Relaxed structures from a DFT study of CCHCHC adsorbed on Ir(211)

They can include metastable forms and reference structures, such as a clean host or a free molecule. Learned potentials proposed many of the starting structures, and made any amorphous part.

A slab (C4H2Ir72), relaxed in rev-vdW-DF2 with the first 36 atoms held:
78
Lattice="10.5678 0 0 -2.1136 10.3543 0 0 0 25" pbc="T T F"
Ir 9.511 0.863 6
Ir 7.397 2.589 6
Ir 5.284 4.314 6
Ir 3.17 6.04 6
Ir 1.057 7.766 6
Ir -1.057 9.492 6
Ir 3.523 0 6.788
Ir 1.409 1.726 6.788
Ir -0.705 3.451 6.788
Ir 7.75 5.177 6.788
Ir 5.636 6.903 6.788
Ir 3.523 8.629 6.788
Ir 5.988 0.863 7.575
Ir 3.875 2.589 7.575
Ir 1.761 4.314 7.575
Ir -0.352 6.04 7.575
Ir 8.102 7.766 7.575
Ir 5.988 9.492 7.575
Ir 0 0 8.363
Ir 8.454 1.726 8.363
Ir 6.341 3.451 8.363
Ir 4.227 5.177 8.363
Ir 2.114 6.903 8.363
Ir 0 8.629 8.363
Ir 2.466 0.863 9.151
Ir 0.352 2.589 9.151
Ir 8.806 4.314 9.151
Ir 6.693 6.04 9.151
Ir 4.579 7.766 9.151
Ir 2.466 9.492 9.151
Ir 7.045 0 9.938
Ir 4.932 1.726 9.938
Ir 2.818 3.451 9.938
Ir 0.705 5.177 9.938
Ir -1.409 6.903 9.938
Ir 7.045 8.629 9.938
Ir 9.499 0.85 10.713
Ir 7.385 2.569 10.71
Ir 5.275 4.298 10.717
Ir 3.16 6.025 10.712
Ir 1.035 7.751 10.701
Ir -1.068 9.478 10.713
Ir 1.391 1.703 11.454
Ir 9.844 3.433 11.46
Ir 7.722 5.153 11.465
Ir 5.628 6.88 11.458
Ir 3.503 8.588 11.472
Ir 1.387 10.334 11.455
Ir 5.993 0.873 12.249
Ir 6.002 9.496 12.247
Ir 3.872 2.604 12.269
Ir 1.768 4.323 12.256
Ir -0.338 6.039 12.269
Ir 8.101 7.771 12.256
Ir 6.35 3.412 13.109
Ir 2.082 6.931 13.076
Ir -0.009 8.617 13.14
Ir 0.001 0.008 13.165
Ir 8.464 1.735 13.17
Ir 4.21 5.159 13.156
Ir 2.449 0.811 13.769
Ir 0.328 2.561 13.761
Ir 8.782 4.298 13.778
Ir 2.452 9.493 13.788
Ir 6.728 6.019 13.911
Ir 4.559 7.835 13.857
Ir 4.855 1.653 14.501
Ir 9.13 6.826 14.505
Ir 7.044 8.622 14.51
Ir 4.877 10.328 14.498
Ir 2.772 3.371 14.572
Ir 0.681 5.157 14.6
C 4.927 6.053 14.821
C 2.316 4.937 15.637
C 4.417 6.113 16.16
C 3.172 5.637 16.524
H 5.019 6.648 16.9
H 2.8 5.845 17.534

A slab (C4H2Ir72), relaxed in rev-vdW-DF2 with the first 36 atoms held:
78
Lattice="10.5678 0 0 -2.1136 10.3543 0 0 0 25" pbc="T T F"
Ir 9.511 0.863 6
Ir 7.397 2.589 6
Ir 5.284 4.314 6
Ir 3.17 6.04 6
Ir 1.057 7.766 6
Ir -1.057 9.492 6
Ir 3.523 0 6.788
Ir 1.409 1.726 6.788
Ir -0.705 3.451 6.788
Ir 7.75 5.177 6.788
Ir 5.636 6.903 6.788
Ir 3.523 8.629 6.788
Ir 5.988 0.863 7.575
Ir 3.875 2.589 7.575
Ir 1.761 4.314 7.575
Ir -0.352 6.04 7.575
Ir 8.102 7.766 7.575
Ir 5.988 9.492 7.575
Ir 0 0 8.363
Ir 8.454 1.726 8.363
Ir 6.341 3.451 8.363
Ir 4.227 5.177 8.363
Ir 2.114 6.903 8.363
Ir 0 8.629 8.363
Ir 2.466 0.863 9.151
Ir 0.352 2.589 9.151
Ir 8.806 4.314 9.151
Ir 6.693 6.04 9.151
Ir 4.579 7.766 9.151
Ir 2.466 9.492 9.151
Ir 7.045 0 9.938
Ir 4.932 1.726 9.938
Ir 2.818 3.451 9.938
Ir 0.705 5.177 9.938
Ir -1.409 6.903 9.938
Ir 7.045 8.629 9.938
Ir 9.491 0.844 10.718
Ir 7.382 2.571 10.721
Ir 5.277 4.307 10.71
Ir 3.165 6.032 10.71
Ir 1.043 7.747 10.721
Ir -1.071 9.468 10.718
Ir 5.635 6.901 11.441
Ir 1.389 1.702 11.482
Ir 9.856 3.412 11.487
Ir 7.739 5.151 11.454
Ir 3.498 8.613 11.453
Ir 1.372 10.34 11.487
Ir 5.976 0.881 12.274
Ir 3.884 2.607 12.251
Ir 1.778 4.328 12.251
Ir -0.332 6.031 12.274
Ir 8.11 7.761 12.257
Ir 5.983 9.498 12.257
Ir 8.436 1.727 13.142
Ir 6.327 3.453 13.144
Ir 4.259 5.217 13.098
Ir 2.118 6.889 13.144
Ir 0.005 8.611 13.141
Ir 8.432 10.328 13.122
Ir 2.407 0.796 13.825
Ir 0.298 2.517 13.825
Ir 8.758 4.313 13.771
Ir 6.689 6.047 13.783
Ir 4.587 7.763 13.783
Ir 2.474 9.443 13.771
Ir 9.114 6.83 14.512
Ir 6.996 8.568 14.5
Ir 4.869 10.296 14.512
Ir 4.918 1.622 14.599
Ir 2.892 3.542 14.551
Ir 0.606 5.144 14.599
C 3.172 1.827 15.547
C 1.156 3.474 15.546
C 1.958 1.224 16.028
C 0.808 2.164 16.028
H 1.926 0.299 16.61
H -0.093 1.948 16.61

A slab (C4H2Ir72), relaxed in rev-vdW-DF2 with the first 36 atoms held:
78
Lattice="10.5678 0 0 -2.1136 10.3543 0 0 0 25" pbc="T T F"
Ir 9.511 0.863 6
Ir 7.397 2.589 6
Ir 5.284 4.314 6
Ir 3.17 6.04 6
Ir 1.057 7.766 6
Ir -1.057 9.492 6
Ir 3.523 0 6.788
Ir 1.409 1.726 6.788
Ir -0.705 3.451 6.788
Ir 7.75 5.177 6.788
Ir 5.636 6.903 6.788
Ir 3.523 8.629 6.788
Ir 5.988 0.863 7.575
Ir 3.875 2.589 7.575
Ir 1.761 4.314 7.575
Ir -0.352 6.04 7.575
Ir 8.102 7.766 7.575
Ir 5.988 9.492 7.575
Ir 0 0 8.363
Ir 8.454 1.726 8.363
Ir 6.341 3.451 8.363
Ir 4.227 5.177 8.363
Ir 2.114 6.903 8.363
Ir 0 8.629 8.363
Ir 2.466 0.863 9.151
Ir 0.352 2.589 9.151
Ir 8.806 4.314 9.151
Ir 6.693 6.04 9.151
Ir 4.579 7.766 9.151
Ir 2.466 9.492 9.151
Ir 7.045 0 9.938
Ir 4.932 1.726 9.938
Ir 2.818 3.451 9.938
Ir 0.705 5.177 9.938
Ir -1.409 6.903 9.938
Ir 7.045 8.629 9.938
Ir 9.504 0.85 10.716
Ir 7.385 2.566 10.723
Ir 5.27 4.293 10.719
Ir 3.152 6.022 10.719
Ir 1.037 7.749 10.723
Ir -1.068 9.482 10.716
Ir 1.403 1.719 11.448
Ir 9.84 3.432 11.454
Ir 7.734 5.154 11.462
Ir 5.62 6.883 11.493
Ir 3.503 8.608 11.462
Ir 1.394 10.327 11.454
Ir 8.115 7.77 12.237
Ir 5.99 9.505 12.237
Ir 6.002 0.855 12.265
Ir 3.883 2.585 12.259
Ir 1.756 4.322 12.259
Ir -0.363 6.051 12.265
Ir 0.021 0.025 13.112
Ir 8.448 1.707 13.15
Ir 6.342 3.44 13.147
Ir 4.218 5.166 13.146
Ir 2.102 6.902 13.147
Ir -0.017 8.619 13.15
Ir 2.46 0.863 13.784
Ir 0.353 2.583 13.784
Ir 8.815 4.26 13.774
Ir 6.648 5.962 13.818
Ir 4.512 7.706 13.818
Ir 2.411 9.489 13.774
Ir 4.885 1.648 14.509
Ir 2.764 3.385 14.498
Ir 0.638 5.116 14.509
Ir 7.064 8.651 14.506
Ir 9.11 6.802 14.595
Ir 4.843 10.286 14.595
C 7.346 6.947 15.557
C 5.337 8.586 15.557
C 6.428 6.771 16.653
C 5.348 7.652 16.653
H 6.534 5.964 17.383
H 4.535 7.593 17.382

A slab (C4H2Ir72), relaxed in rev-vdW-DF2 with the first 36 atoms held:
78
Lattice="10.5678 0 0 -2.1136 10.3543 0 0 0 25" pbc="T T F"
Ir 9.511 0.863 6
Ir 7.397 2.589 6
Ir 5.284 4.314 6
Ir 3.17 6.04 6
Ir 1.057 7.766 6
Ir -1.057 9.492 6
Ir 3.523 0 6.788
Ir 1.409 1.726 6.788
Ir -0.705 3.451 6.788
Ir 7.75 5.177 6.788
Ir 5.636 6.903 6.788
Ir 3.523 8.629 6.788
Ir 5.988 0.863 7.575
Ir 3.875 2.589 7.575
Ir 1.761 4.314 7.575
Ir -0.352 6.04 7.575
Ir 8.102 7.766 7.575
Ir 5.988 9.492 7.575
Ir 0 0 8.363
Ir 8.454 1.726 8.363
Ir 6.341 3.451 8.363
Ir 4.227 5.177 8.363
Ir 2.114 6.903 8.363
Ir 0 8.629 8.363
Ir 2.466 0.863 9.151
Ir 0.352 2.589 9.151
Ir 8.806 4.314 9.151
Ir 6.693 6.04 9.151
Ir 4.579 7.766 9.151
Ir 2.466 9.492 9.151
Ir 7.045 0 9.938
Ir 4.932 1.726 9.938
Ir 2.818 3.451 9.938
Ir 0.705 5.177 9.938
Ir -1.409 6.903 9.938
Ir 7.045 8.629 9.938
Ir 9.511 0.834 10.679
Ir 7.369 2.583 10.679
Ir 5.265 4.303 10.705
Ir 3.165 6.038 10.702
Ir 1.056 7.76 10.702
Ir -1.063 9.471 10.705
Ir 1.387 1.701 11.472
Ir 9.846 3.43 11.461
Ir 7.73 5.15 11.472
Ir 5.619 6.883 11.459
Ir 3.505 8.607 11.461
Ir 1.394 10.334 11.459
Ir 1.766 4.332 12.242
Ir -0.336 6.048 12.242
Ir 5.987 0.854 12.258
Ir 3.892 2.604 12.263
Ir 8.114 7.785 12.263
Ir 5.98 9.488 12.258
Ir 8.46 1.733 13.069
Ir 4.225 5.173 13.13
Ir -0.003 8.626 13.13
Ir 2.107 6.895 13.158
Ir 6.303 3.463 13.255
Ir -2.094 10.32 13.255
Ir 2.493 0.828 13.786
Ir 6.654 6.06 13.786
Ir 4.545 7.759 13.788
Ir 2.465 9.456 13.788
Ir 0.367 2.574 13.916
Ir 8.79 4.326 13.915
Ir 4.816 1.62 14.523
Ir 2.765 3.369 14.498
Ir 0.652 5.113 14.496
Ir 9.088 6.835 14.498
Ir 6.965 8.494 14.524
Ir 7.051 0.007 14.621
C 9.697 1.142 14.634
C 7.634 2.826 14.633
C 8.75 0.934 15.74
C 7.618 1.857 15.741
H 9.064 0.45 16.67
H 7.08 2.068 16.671

A slab (C4H2Ir72), relaxed in rev-vdW-DF2 with the first 36 atoms held:
78
Lattice="10.5678 0 0 -2.1136 10.3543 0 0 0 25" pbc="T T F"
Ir 9.511 0.863 6
Ir 7.397 2.589 6
Ir 5.284 4.314 6
Ir 3.17 6.04 6
Ir 1.057 7.766 6
Ir -1.057 9.492 6
Ir 3.523 0 6.788
Ir 1.409 1.726 6.788
Ir -0.705 3.451 6.788
Ir 7.75 5.177 6.788
Ir 5.636 6.903 6.788
Ir 3.523 8.629 6.788
Ir 5.988 0.863 7.575
Ir 3.875 2.589 7.575
Ir 1.761 4.314 7.575
Ir -0.352 6.04 7.575
Ir 8.102 7.766 7.575
Ir 5.988 9.492 7.575
Ir 0 0 8.363
Ir 8.454 1.726 8.363
Ir 6.341 3.451 8.363
Ir 4.227 5.177 8.363
Ir 2.114 6.903 8.363
Ir 0 8.629 8.363
Ir 2.466 0.863 9.151
Ir 0.352 2.589 9.151
Ir 8.806 4.314 9.151
Ir 6.693 6.04 9.151
Ir 4.579 7.766 9.151
Ir 2.466 9.492 9.151
Ir 7.045 0 9.938
Ir 4.932 1.726 9.938
Ir 2.818 3.451 9.938
Ir 0.705 5.177 9.938
Ir -1.409 6.903 9.938
Ir 7.045 8.629 9.938
Ir 9.495 0.84 10.718
Ir 7.378 2.568 10.718
Ir 5.269 4.29 10.719
Ir 3.163 6.023 10.713
Ir 1.042 7.755 10.713
Ir -1.077 9.472 10.719
Ir 1.389 1.702 11.46
Ir 9.848 3.433 11.455
Ir 7.731 5.153 11.46
Ir 5.621 6.874 11.471
Ir 3.505 8.607 11.467
Ir 1.383 10.334 11.471
Ir 1.785 4.317 12.239
Ir -0.355 6.064 12.239
Ir 5.985 0.88 12.267
Ir 3.863 2.61 12.284
Ir 8.126 7.758 12.284
Ir 6.006 9.492 12.267
Ir 8.456 1.728 13.148
Ir 6.331 3.458 13.147
Ir 4.232 5.177 13.127
Ir 2.116 6.906 13.104
Ir -0.001 8.633 13.127
Ir -2.105 10.346 13.147
Ir 2.465 0.873 13.791
Ir 0.324 2.546 13.758
Ir 8.771 4.278 13.758
Ir 6.703 6.041 13.791
Ir 4.577 7.767 13.789
Ir 2.467 9.489 13.789
Ir 4.865 1.67 14.516
Ir 0.632 5.088 14.51
Ir 7.004 8.552 14.516
Ir 4.88 10.292 14.502
Ir 2.745 3.435 14.646
Ir 9.157 6.828 14.646
C 1.905 4.567 15.973
C -0.133 6.231 15.973
C 1.648 5.224 17.204
C 0.561 6.111 17.204
H 2.256 5.053 18.098
H 0.272 6.672 18.098
